Relaxed structures from a DFT study of an N vacancy near the interface of Al2O3 on GaN(0001)

They can include metastable forms and reference structures, such as a clean host or a free molecule. Learned potentials proposed many of the starting structures, and made any amorphous part.

A periodic cell (Al52Ga75H4N74O79, charge -1), relaxed in r2SCAN:
284
Lattice="11.4785 0 0 -0.4415 11.47 0 -0.3313 -0.3754 23.6772" pbc="T T T"
N 7.898 5.51 0.021
N 0.819 10.11 0.03
N 8.754 2.475 0.124
N 2.555 4.008 0.073
N 10.996 4.778 0.085
N 0.356 1.696 0.194
N 4.787 6.269 0.188
N 1.716 7.072 0.236
N 6.982 8.549 0.164
N 3.931 9.373 0.196
N 6.564 0.174 0.253
N 10.075 7.873 0.252
N 9.17 10.907 0.291
Ga 5.188 1.494 0.691
Ga 2.178 2.201 0.71
Ga 7.389 3.774 0.721
Ga 9.632 6.026 0.742
Ga 10.493 3.021 0.775
Ga 4.338 4.47 0.766
Ga 1.254 5.251 0.788
Ga 6.604 6.739 0.817
Ga 3.512 7.577 0.829
Ga 0.373 8.371 0.818
Ga 2.57 10.638 0.753
Ga 10.983 11.347 0.808
Ga 8.319 0.753 0.88
Ga 8.703 9.094 0.89
Ga 5.696 9.825 0.854
N 9.751 6.064 2.635
N 5.207 1.451 2.673
N 2.12 2.204 2.677
N 10.507 2.982 2.721
N 7.429 3.803 2.724
N 4.326 4.487 2.716
N 1.276 5.269 2.723
N 0.4 8.357 2.746
N 2.564 10.633 2.712
N 10.959 11.381 2.746
N 8.296 0.726 2.805
N 6.596 6.749 2.78
N 3.471 7.564 2.757
N 8.729 9.104 2.809
N 5.677 9.842 2.789
Ga 6.519 0.182 3.389
Ga 3.447 0.947 3.353
Ga 0.351 1.708 3.366
Ga 8.718 2.535 3.421
Ga 5.67 3.232 3.357
Ga 2.569 3.978 3.366
Ga 10.987 4.761 3.356
Ga 4.798 6.264 3.376
Ga 1.698 7.051 3.387
Ga 10.101 7.834 3.36
Ga 3.887 9.357 3.385
Ga 0.814 10.129 3.405
Ga 9.175 10.898 3.414
Ga 8.051 5.568 3.499
Ga 6.976 8.529 3.454
N 6.5 0.14 5.336
N 3.39 0.922 5.309
N 0.296 1.692 5.322
N 5.564 3.171 5.298
N 2.501 3.966 5.322
N 10.96 4.74 5.307
N 4.674 6.267 5.311
N 1.641 7.046 5.332
N 10.071 7.853 5.306
N 3.854 9.349 5.334
N 0.768 10.113 5.347
N 8.638 2.584 5.376
N 6.947 8.438 5.394
N 9.132 10.899 5.359
Ga 9.498 6.005 5.704
Ga 4.27 4.473 5.93
Ga 11.353 -0.091 5.987
Ga 8.243 0.738 5.976
Ga 5.159 1.413 5.958
Ga 2.063 2.19 5.97
Ga 10.45 2.988 5.97
Ga 7.221 3.956 6.04
Ga 1.202 5.264 5.978
Ga 6.499 6.505 6.032
Ga 3.406 7.561 5.953
Ga 0.326 8.321 5.979
Ga 8.706 9.069 5.967
Ga 5.642 9.799 5.972
Ga 2.527 10.62 5.978
N 9.523 5.999 7.789
N -0.112 -0.107 7.945
N 8.255 0.66 7.931
N 5.134 1.434 7.91
N 2.058 2.185 7.937
N 10.476 2.943 7.937
N 4.271 4.496 7.886
N 3.387 7.564 7.907
N 0.307 8.299 7.934
N 8.725 9.084 7.921
N 5.599 9.876 7.921
N 2.498 10.612 7.93
N 7.363 3.703 8.002
N 1.174 5.256 7.952
N 6.485 6.818 7.98
Ga 5.58 3.212 8.54
Ga 2.525 3.97 8.533
Ga 10.837 4.759 8.518
Ga 4.717 6.288 8.511
Ga 10.01 7.749 8.522
Ga 6.94 8.609 8.525
Ga 3.833 9.35 8.543
Ga 6.473 0.196 8.571
Ga 3.385 0.915 8.581
Ga 0.303 1.662 8.61
Ga 8.7 2.437 8.557
Ga 7.798 5.515 8.563
Ga 1.638 7.048 8.568
Ga 0.748 10.069 8.603
Ga 9.156 10.866 8.57
N 4.731 6.312 10.436
N 6.437 0.256 10.532
N 3.36 0.91 10.543
N 8.71 2.434 10.507
N 5.575 3.237 10.477
N 2.557 3.967 10.495
N 10.83 4.743 10.523
N 7.778 5.524 10.54
N 10.027 7.732 10.503
N 6.951 8.67 10.466
N 3.82 9.365 10.487
N 9.18 10.876 10.524
N 0.3 1.623 10.609
N 1.662 7.02 10.557
N 0.761 10.007 10.57
Ga 7.356 3.706 11.045
Ga 1.177 5.207 10.981
Ga 10.446 2.928 11.13
Ga 4.327 4.554 11.084
Ga 6.471 6.866 11.066
Ga 3.447 7.583 11.099
Ga 8.744 9.095 11.076
Ga 5.594 9.922 11.078
Ga 8.244 0.653 11.193
Ga 5.081 1.517 11.207
Ga 2.074 2.2 11.16
Ga 0.293 8.221 11.225
Ga 2.499 10.593 11.199
Ga 9.499 6.012 11.265
Ga -0.549 11.26 11.287
H 8.271 0.564 12.727
O 1.093 5.011 12.823
O 6.546 7.385 12.839
O 7.291 3.344 12.879
O 4.762 4.799 12.922
O 3.847 7.521 12.905
O 9.057 8.946 12.911
O 5.288 10.011 12.894
O 4.655 1.999 13.006
O 1.822 2.416 12.998
O 10.399 3.004 13.08
O 9.015 6.132 13.139
O 0.201 7.838 13.142
O -0.275 10.693 13.087
O 2.528 10.815 13.081
Al 8.109 7.666 13.649
Al 5.601 3.342 13.763
Al 0.544 3.55 13.773
Al 5.267 8.399 13.811
Al 8.731 2.911 13.879
Al 4.014 6.078 13.925
Al 0.83 6.368 13.916
Al 4.117 10.908 13.978
Al 10.55 9.179 14.059
Al 1.114 11.108 14.282
Al 2.959 2.358 14.389
O 8.671 1.34 14.747
O -0.283 5.247 14.838
O 2.409 6.2 14.762
Al 9.345 5.748 14.911
O 6.957 8.627 14.852
O 5.567 0.474 14.999
O 4.137 3.62 15
O 4.234 9.429 14.995
O 5.065 6.869 15.075
O 9.652 7.635 15.105
O 3.109 0.712 15.175
O 0.444 0.763 15.169
O 6.657 2.983 15.234
O 8.972 4.031 15.175
O 0.71 9.6 15.222
O 9.443 10.25 15.206
O 1.43 3.109 15.305
Al 10.166 0.506 15.357
Al 7.046 1.18 15.587
O 7.524 5.952 15.652
Al 7.965 9.642 15.933
Al 6.496 7.327 16.125
Al 7.466 4.23 16.289
Al 4.528 0.851 16.497
Al 2.42 6.504 16.508
Al 0.677 1.991 16.598
Al -0.151 5.098 16.636
O 7.272 11.097 16.557
Al 4.341 3.972 16.724
Al 4.074 9.168 16.685
O 10.356 1.479 16.809
O 0.743 6.539 16.919
O 2.595 8.223 16.858
Al 0.974 9.089 16.886
O 9.729 5.838 16.959
Al 9.622 7.625 17.026
O 7.971 8.28 17.081
O 6.173 1.444 17.207
O 3.839 2.37 17.286
O 5.927 4.529 17.369
O 3.231 5.228 17.411
O 5.339 8.067 17.358
O 10.762 8.925 17.439
O 0.056 3.58 17.478
O 3.999 10.769 17.469
O 8.521 3.825 17.767
Al 9.574 2.46 18.01
Al 7.168 0.367 18.077
O 1.52 1.397 18.099
O 1.563 9.865 18.466
O 8.518 1.191 18.746
Al 9.076 5.366 18.695
Al 3.352 2.334 18.983
O 9.708 7.228 19.003
Al 5.087 7.688 19.072
Al 10.283 9.323 19.127
Al 1.549 -0.006 19.195
Al 5.911 4.647 19.198
O 2.175 3.683 19.342
O 5.926 10.808 19.261
O -0.615 11.037 19.317
Al 0.348 3.474 19.355
O 10.735 4.966 19.424
Al 2.95 5.334 19.378
O 4.667 6.018 19.412
O 3.761 8.827 19.419
O 8.69 10.136 19.354
Al 4.112 10.667 19.369
O 10.586 2.214 19.479
O 1.697 6.652 19.465
O 3.415 0.615 19.598
Al 1.958 8.46 19.649
Al 9.88 0.522 19.685
O 4.844 3.274 19.676
O 7.553 5.217 19.701
Al -0.176 6.674 19.803
O 6.51 8.108 19.946
Al 7.128 9.698 19.879
O 0.131 8.508 20.07
O 1.602 -0.26 21.133
O 6.752 2.084 21.345
O 0.569 3.628 21.283
O 3.073 5.145 21.307
O 3.997 10.63 21.327
O 9.338 0.649 21.415
O 5.826 4.782 21.531
O 10.796 6.322 21.537
O 2.057 8.671 21.469
O 3.435 2.295 21.55
Al 5.27 2.949 21.575
O 8.982 3.862 21.566
O 7.26 9.766 21.648
Al 3.187 0.469 21.688
Al 7.624 5.143 21.658
O 8.041 6.936 21.714
O 4.842 7.647 21.746
O 10.046 9.296 21.716
Al 0.496 9.618 21.769
Al 8.36 2.148 21.918
Al 2.26 3.649 21.868
Al 10.636 4.516 21.892
Al 6.647 8.075 21.907
Al 4.502 5.9 22.009
Al 3.682 9.013 22.023
Al 9.652 7.55 22.113
Al 8.78 10.498 22.154
H 6.274 -0.235 22.91
H 0.004 1.299 22.85
H 1.39 6.726 22.893
N 3.119 0.522 23.655
N 5.297 2.877 23.664

A periodic cell (Al52Ga75H4N74O79, net moment 1 μB), relaxed in r2SCAN:
284
Lattice="11.4785 0 0 -0.4415 11.47 0 -0.3313 -0.3754 23.6772" pbc="T T T"
N 7.845 5.51 0.035
N 0.784 10.089 0.042
N 8.728 2.471 0.12
N 2.512 4.013 0.085
N 10.934 4.798 0.142
N 6.955 8.576 0.136
N 6.53 0.188 0.232
N 0.329 1.693 0.192
N 4.724 6.272 0.15
N 3.895 9.375 0.186
N 1.665 7.069 0.254
N 10.028 7.828 0.305
N 9.146 10.897 0.286
Ga 5.153 1.5 0.683
Ga 2.151 2.2 0.706
Ga 7.346 3.76 0.687
Ga 6.531 6.771 0.737
Ga 2.535 10.635 0.747
Ga 10.468 3.013 0.776
Ga 4.302 4.478 0.75
Ga 1.211 5.25 0.809
Ga 9.544 6.005 0.83
Ga 3.464 7.583 0.809
Ga 0.324 8.36 0.845
Ga 5.659 9.843 0.819
Ga 10.958 11.342 0.8
Ga 8.292 0.742 0.854
Ga 8.675 9.091 0.887
N 5.186 1.466 2.675
N 2.11 2.207 2.675
N 10.503 2.973 2.723
N 7.399 3.77 2.705
N 4.301 4.497 2.712
N 1.213 5.267 2.748
N 6.473 6.842 2.675
N 3.409 7.578 2.746
N 2.529 10.632 2.712
N 10.95 11.377 2.741
N 8.286 0.706 2.78
N 9.559 6.005 2.799
N 0.328 8.327 2.782
N 8.717 9.096 2.81
N 5.635 9.881 2.755
Ga 3.434 0.946 3.347
Ga 4.732 6.289 3.339
Ga 6.505 0.202 3.369
Ga 0.355 1.697 3.363
Ga 8.728 2.5 3.374
Ga 5.649 3.239 3.352
Ga 2.544 3.981 3.362
Ga 10.928 4.748 3.397
Ga 7.743 5.572 3.424
Ga 1.657 7.047 3.398
Ga 10.033 7.79 3.415
Ga 6.94 8.595 3.387
Ga 3.86 9.366 3.365
Ga 0.786 10.11 3.407
Ga 9.176 10.889 3.4
N 6.53 0.181 5.318
N 3.454 0.941 5.307
N 0.372 1.669 5.32
N 8.776 2.448 5.324
N 5.731 3.268 5.315
N 2.568 3.972 5.32
N 10.986 4.714 5.342
N 4.739 6.291 5.291
N 1.664 7.034 5.345
N 6.967 8.593 5.329
N 3.868 9.357 5.316
N 9.195 10.858 5.348
N 10.024 7.721 5.366
N 0.782 10.079 5.351
Ga 6.563 6.752 5.822
Ga 4.345 4.497 5.923
Ga 8.3 0.667 5.964
Ga 5.225 1.47 5.952
Ga 2.124 2.193 5.977
Ga 10.54 2.937 5.986
Ga 7.546 3.812 5.981
Ga 1.252 5.249 5.993
Ga 9.577 5.887 6.016
Ga 3.43 7.572 5.95
Ga 0.325 8.285 5.993
Ga 8.749 9.063 5.973
Ga 5.633 9.868 5.956
Ga 2.55 10.627 5.972
Ga -0.52 11.368 5.997
N 6.579 6.778 7.811
N 8.309 0.658 7.915
N 5.192 1.443 7.896
N 2.113 2.191 7.938
N 10.54 2.936 7.948
N 7.435 3.727 7.931
N 4.33 4.5 7.866
N 3.442 7.565 7.896
N 0.361 8.301 7.944
N 8.781 9.078 7.921
N 5.645 9.868 7.9
N 2.546 10.622 7.921
N -0.061 -0.107 7.952
N 1.236 5.248 7.964
N 9.637 6.009 7.963
Ga 5.651 3.225 8.502
Ga 2.591 3.969 8.545
Ga 4.8 6.291 8.455
Ga 6.992 8.589 8.483
Ga 3.876 9.355 8.536
Ga 6.528 0.191 8.553
Ga 3.44 0.923 8.582
Ga 0.369 1.655 8.635
Ga 8.76 2.435 8.552
Ga 10.931 4.728 8.598
Ga 7.864 5.517 8.567
Ga 1.693 7.044 8.577
Ga 10.083 7.781 8.594
Ga 0.805 10.072 8.612
Ga 9.206 10.866 8.577
N 5.646 3.246 10.429
N 4.804 6.316 10.385
N 7.001 8.648 10.423
N 6.502 0.239 10.5
N 3.414 0.919 10.539
N 8.756 2.44 10.489
N 2.617 3.968 10.507
N 7.827 5.527 10.526
N 10.086 7.747 10.547
N 3.865 9.368 10.475
N 9.229 10.876 10.524
N 0.363 1.626 10.632
N 10.893 4.731 10.569
N 1.712 7.021 10.561
N 0.817 10.011 10.578
Ga 7.406 3.71 11.049
Ga 1.242 5.209 11.011
Ga 5.648 9.909 11.048
Ga 4.396 4.555 11.058
Ga 6.525 6.861 11.068
Ga 3.508 7.577 11.074
Ga 8.783 9.099 11.085
Ga 8.293 0.655 11.181
Ga 5.163 1.514 11.166
Ga 2.141 2.207 11.211
Ga 10.491 2.915 11.151
Ga 2.552 10.607 11.207
Ga 9.55 6.013 11.277
Ga 0.355 8.232 11.256
Ga -0.498 11.262 11.296
H 8.32 0.595 12.714
O 1.115 5.032 12.843
O 6.596 7.387 12.828
O 4.81 1.934 12.939
O 7.327 3.37 12.875
O 4.783 4.78 12.904
O 3.893 7.497 12.877
O 9.081 8.966 12.918
O 5.349 9.988 12.866
O 1.842 2.459 13.051
O 10.402 3.001 13.088
O 9.042 6.132 13.135
O -0.238 10.71 13.093
O 2.57 10.841 13.093
O 0.235 7.859 13.167
Al 5.61 3.312 13.735
Al 8.151 7.675 13.66
Al 0.512 3.596 13.794
Al 5.304 8.375 13.799
Al 8.735 2.906 13.886
Al 4.032 6.059 13.915
Al 0.844 6.383 13.941
Al 4.185 10.887 13.924
Al 10.576 9.208 14.067
Al 1.14 11.152 14.306
Al 2.838 2.415 14.539
O 8.651 1.335 14.752
O -0.287 5.237 14.826
O 2.433 6.206 14.762
O 6.97 8.621 14.849
Al 9.342 5.738 14.915
O 5.529 0.469 15.008
O 4.116 3.616 14.988
O 4.258 9.416 14.964
O 5.089 6.854 15.055
O 9.652 7.628 15.102
O 0.413 0.797 15.166
O 3.032 0.761 15.228
O 6.645 2.984 15.226
O 8.979 4.018 15.188
O 0.717 9.641 15.235
O 9.443 10.248 15.214
Al 10.142 0.505 15.366
O 1.354 3.159 15.369
Al 7.018 1.179 15.587
O 7.531 5.944 15.652
Al 7.959 9.645 15.94
Al 6.502 7.321 16.123
Al 7.46 4.225 16.289
Al 4.492 0.846 16.494
Al 2.42 6.5 16.509
Al 0.62 1.975 16.635
Al -0.161 5.064 16.631
O 7.251 11.098 16.556
Al 4.345 3.974 16.721
Al 4.069 9.164 16.655
O 10.324 1.431 16.847
O 2.583 8.226 16.846
O 0.746 6.493 16.903
Al 0.978 9.118 16.892
O 9.73 5.831 16.96
Al 9.622 7.617 17.019
O 7.97 8.277 17.081
O 6.14 1.446 17.202
O 3.809 2.379 17.272
O 5.324 8.059 17.345
O 5.919 4.534 17.369
O 3.228 5.222 17.415
O 10.769 8.91 17.435
O -0.032 3.551 17.511
O 3.968 10.759 17.455
O 8.499 3.825 17.774
Al 9.564 2.467 18.025
Al 7.142 0.378 18.076
O 1.509 1.397 18.115
O 1.551 9.866 18.48
Al 9.053 5.368 18.694
O 8.488 1.199 18.759
Al 3.28 2.327 18.956
O 9.691 7.235 19.002
Al 5.063 7.687 19.061
Al 10.262 9.311 19.116
Al 1.524 -0.012 19.213
Al 5.882 4.645 19.199
O 5.897 10.806 19.247
O 2.116 3.684 19.343
O -0.638 11.029 19.316
Al 0.294 3.482 19.395
O 10.698 4.972 19.448
Al 2.916 5.326 19.371
O 4.637 6.021 19.425
O 3.739 8.822 19.424
O 8.673 10.132 19.351
Al 4.081 10.663 19.357
O 10.558 2.203 19.51
O 1.664 6.652 19.461
O 3.386 0.615 19.602
Al 9.852 0.511 19.683
O 4.791 3.28 19.667
O 7.526 5.216 19.704
Al 1.934 8.455 19.654
Al -0.206 6.676 19.821
O 6.491 8.105 19.932
Al 7.104 9.699 19.86
O 0.104 8.513 20.085
O 1.572 -0.272 21.145
O 6.72 2.095 21.346
O 0.522 3.637 21.321
O 3.029 5.139 21.296
O 3.97 10.632 21.325
O 9.31 0.639 21.418
O 5.793 4.779 21.526
O 2.031 8.658 21.473
O 3.394 2.296 21.561
Al 5.226 2.949 21.553
O 8.952 3.865 21.586
Al 7.592 5.14 21.647
O 10.772 6.325 21.564
O 7.23 9.773 21.629
Al 3.158 0.467 21.682
O 8.01 6.929 21.724
O 4.82 7.653 21.738
O 10.013 9.265 21.75
Al 0.465 9.596 21.769
Al 8.334 2.142 21.906
Al 2.222 3.651 21.875
Al 10.594 4.529 21.935
Al 6.622 8.083 21.879
Al 4.462 5.906 21.967
Al 3.656 9.014 22.01
Al 8.753 10.485 22.145
Al 9.616 7.529 22.154
H -0.022 1.297 22.848
H 6.232 -0.209 22.888
H 1.322 6.719 22.911
N 3.087 0.52 23.658
N 5.255 2.878 23.657

A periodic cell (Al52Ga75H4N74O79, charge +2, net moment 1 μB), relaxed in r2SCAN:
284
Lattice="11.4785 0 0 -0.4415 11.47 0 -0.3313 -0.3754 23.6772" pbc="T T T"
N 0.792 10.089 0.034
N 8.74 2.455 0.103
N 2.524 4.006 0.073
N 10.953 4.786 0.107
N 7.856 5.498 0.084
N 6.537 0.175 0.228
N 0.334 1.689 0.182
N 4.74 6.267 0.167
N 1.68 7.064 0.248
N 6.961 8.56 0.153
N 3.902 9.367 0.184
N 10.043 7.836 0.294
N 9.153 10.89 0.28
Ga 7.343 3.715 0.615
Ga 5.151 1.479 0.658
Ga 2.157 2.195 0.685
Ga 10.477 3.009 0.746
Ga 4.304 4.468 0.734
Ga 6.534 6.766 0.729
Ga 2.541 10.629 0.729
Ga 8.298 0.729 0.836
Ga 1.225 5.243 0.779
Ga 9.597 6.009 0.757
Ga 3.474 7.58 0.803
Ga 0.344 8.363 0.819
Ga 5.662 9.834 0.812
Ga 10.966 11.339 0.782
Ga 8.683 9.09 0.872
N 5.183 1.44 2.662
N 2.111 2.203 2.665
N 10.502 2.974 2.712
N 7.389 3.704 2.679
N 4.304 4.491 2.711
N 1.224 5.266 2.734
N 6.518 6.797 2.743
N 2.539 10.622 2.703
N 10.953 11.377 2.732
N 8.287 0.692 2.773
N 9.62 6.018 2.764
N 3.435 7.564 2.751
N 0.351 8.331 2.764
N 8.723 9.092 2.805
N 5.648 9.856 2.759
Ga 7.835 5.49 3.071
Ga 3.426 0.935 3.328
Ga 0.358 1.695 3.346
Ga 5.62 3.208 3.312
Ga 2.542 3.973 3.344
Ga 4.742 6.269 3.34
Ga 6.506 0.187 3.354
Ga 8.742 2.472 3.351
Ga 10.954 4.737 3.369
Ga 1.67 7.045 3.378
Ga 10.061 7.82 3.372
Ga 6.96 8.587 3.389
Ga 3.865 9.361 3.359
Ga 0.796 10.117 3.388
Ga 9.185 10.889 3.384
N 6.523 0.187 5.31
N 3.422 0.939 5.294
N 0.346 1.696 5.31
N 8.75 2.479 5.316
N 5.643 3.233 5.282
N 2.542 3.98 5.31
N 10.941 4.742 5.332
N 4.76 6.282 5.301
N 1.66 7.038 5.334
N 10.056 7.811 5.331
N 6.977 8.589 5.337
N 3.868 9.356 5.317
N 0.783 10.109 5.337
N 9.189 10.88 5.338
Ga 4.305 4.495 5.937
Ga -0.083 -0.08 5.997
Ga 8.294 0.658 5.968
Ga 5.172 1.427 5.953
Ga 2.102 2.197 5.977
Ga 10.522 2.953 5.995
Ga 7.369 3.582 6.004
Ga 1.254 5.257 5.996
Ga 9.789 6.074 6.038
Ga 6.409 6.911 6.008
Ga 3.411 7.583 5.957
Ga 0.369 8.34 5.994
Ga 8.752 9.104 5.989
Ga 5.62 9.891 5.964
Ga 2.543 10.632 5.975
N -0.07 -0.095 7.946
N 8.296 0.672 7.911
N 5.179 1.452 7.89
N 2.099 2.199 7.932
N 10.524 2.951 7.942
N 7.418 3.745 7.897
N 4.312 4.511 7.868
N 9.611 6.021 7.925
N 6.545 6.811 7.894
N 3.429 7.572 7.896
N 0.349 8.312 7.937
N 8.77 9.093 7.925
N 5.636 9.881 7.9
N 2.537 10.628 7.918
N 1.217 5.26 7.956
Ga 5.617 3.231 8.522
Ga 4.751 6.292 8.51
Ga 6.988 8.638 8.538
Ga 6.514 0.205 8.566
Ga 3.422 0.929 8.593
Ga 0.359 1.663 8.645
Ga 8.757 2.44 8.563
Ga 2.568 3.972 8.557
Ga 10.92 4.732 8.608
Ga 7.846 5.529 8.574
Ga 1.678 7.057 8.591
Ga 10.074 7.81 8.614
Ga 3.864 9.366 8.55
Ga 0.796 10.087 8.625
Ga 9.204 10.886 8.594
N 5.638 3.257 10.429
N 4.787 6.322 10.414
N 6.492 0.25 10.501
N 3.403 0.927 10.538
N 8.744 2.454 10.482
N 2.605 3.976 10.507
N 7.82 5.535 10.514
N 10.074 7.755 10.546
N 6.993 8.666 10.452
N 3.857 9.377 10.479
N 9.22 10.889 10.529
N 0.35 1.637 10.629
N 10.88 4.745 10.56
N 1.702 7.032 10.56
N 0.804 10.02 10.579
Ga 1.233 5.219 11.019
Ga 7.397 3.721 11.062
Ga 4.38 4.556 11.084
Ga 6.515 6.869 11.088
Ga 3.493 7.592 11.099
Ga 8.777 9.114 11.112
Ga 5.634 9.925 11.073
Ga 8.281 0.668 11.19
Ga 5.151 1.52 11.175
Ga 2.13 2.213 11.22
Ga 10.481 2.926 11.162
Ga 2.541 10.614 11.218
Ga 9.541 6.022 11.293
Ga 0.347 8.241 11.271
Ga -0.506 11.273 11.314
H 8.313 0.615 12.72
O 1.106 5.038 12.84
O 6.596 7.392 12.839
O 4.796 1.947 12.936
O 7.323 3.373 12.874
O 4.787 4.787 12.911
O 3.892 7.51 12.89
O 9.082 8.966 12.929
O 5.34 10.002 12.879
O 1.834 2.462 13.048
O 10.395 3.01 13.082
O 9.039 6.131 13.132
O -0.243 10.716 13.099
O 2.56 10.838 13.09
O 0.231 7.857 13.162
Al 5.606 3.312 13.749
Al 8.151 7.677 13.681
Al 0.507 3.603 13.802
Al 5.304 8.39 13.818
Al 8.726 2.904 13.896
Al 4.037 6.069 13.923
Al 0.847 6.388 13.948
Al 4.168 10.901 13.944
Al 10.577 9.21 14.086
Al 1.138 11.145 14.319
Al 2.838 2.407 14.534
O 8.658 1.33 14.75
O -0.282 5.234 14.825
O 2.438 6.201 14.761
Al 9.348 5.735 14.917
O 6.97 8.628 14.858
O 5.538 0.48 15.007
O 4.119 3.608 14.984
O 4.255 9.427 14.973
O 5.09 6.863 15.064
O 9.651 7.624 15.1
O 3.048 0.745 15.212
O 0.423 0.786 15.192
O 6.659 2.982 15.22
O 8.984 4.019 15.19
O 0.713 9.622 15.231
O 9.445 10.25 15.226
Al 10.148 0.507 15.381
O 1.359 3.154 15.365
Al 7.028 1.177 15.592
O 7.539 5.951 15.647
Al 7.96 9.649 15.951
Al 6.507 7.323 16.132
Al 7.463 4.229 16.283
Al 4.504 0.847 16.496
Al 2.432 6.506 16.507
Al 0.623 1.99 16.644
Al -0.143 5.08 16.631
O 7.253 11.102 16.565
Al 4.336 3.973 16.715
Al 4.078 9.169 16.664
O 10.324 1.465 16.847
O 0.748 6.53 16.876
O 2.599 8.226 16.852
Al 0.978 9.088 16.888
O 9.741 5.828 16.966
Al 9.621 7.613 17.02
O 7.972 8.276 17.088
O 6.145 1.454 17.206
O 3.807 2.376 17.265
O 5.915 4.538 17.349
O 3.222 5.219 17.418
O 5.332 8.062 17.354
O 10.766 8.904 17.436
O 0.011 3.58 17.52
O 3.979 10.764 17.463
O 8.493 3.83 17.777
Al 9.535 2.462 18.036
Al 7.134 0.376 18.081
O 1.516 1.416 18.135
O 1.554 9.858 18.474
Al 9.059 5.367 18.696
O 8.481 1.191 18.771
Al 3.268 2.316 18.943
O 9.693 7.219 19.012
Al 5.07 7.682 19.064
Al 10.271 9.317 19.11
Al 1.53 -0.019 19.206
Al 5.882 4.64 19.166
O 5.902 10.799 19.256
O -0.632 11.032 19.301
Al 0.306 3.468 19.385
O 2.132 3.683 19.368
Al 2.92 5.327 19.37
O 4.645 6.014 19.431
O 3.746 8.816 19.44
O 8.683 10.127 19.372
Al 4.089 10.659 19.359
O 10.549 2.206 19.504
O 10.689 4.954 19.492
O 1.662 6.647 19.455
O 3.391 0.609 19.606
Al 1.939 8.451 19.648
Al 9.859 0.506 19.678
O 4.802 3.278 19.659
O 7.519 5.213 19.699
Al -0.201 6.674 19.822
O 6.498 8.095 19.943
Al 7.109 9.691 19.864
O 0.107 8.514 20.084
O 1.575 -0.278 21.14
O 0.53 3.606 21.318
O 3.032 5.145 21.306
O 3.979 10.629 21.331
O 9.324 0.634 21.416
O 6.722 2.086 21.354
Al 5.226 2.941 21.518
O 2.034 8.647 21.474
O 3.41 2.29 21.561
O 8.945 3.864 21.587
O 5.801 4.769 21.557
Al 7.591 5.131 21.608
O 10.79 6.331 21.571
O 7.234 9.76 21.64
Al 3.163 0.461 21.662
O 8.014 6.911 21.742
Al 2.231 3.642 21.848
O 4.83 7.644 21.754
O 10.022 9.264 21.753
Al 0.471 9.591 21.753
Al 8.345 2.13 21.879
Al 10.603 4.524 21.877
Al 6.627 8.071 21.874
Al 4.47 5.899 21.967
Al 3.661 9.007 21.996
Al 9.625 7.532 22.135
Al 8.76 10.479 22.132
H -0.016 1.293 22.837
H 6.239 -0.231 22.883
H 1.346 6.719 22.904
N 3.087 0.512 23.649
N 5.25 2.861 23.657
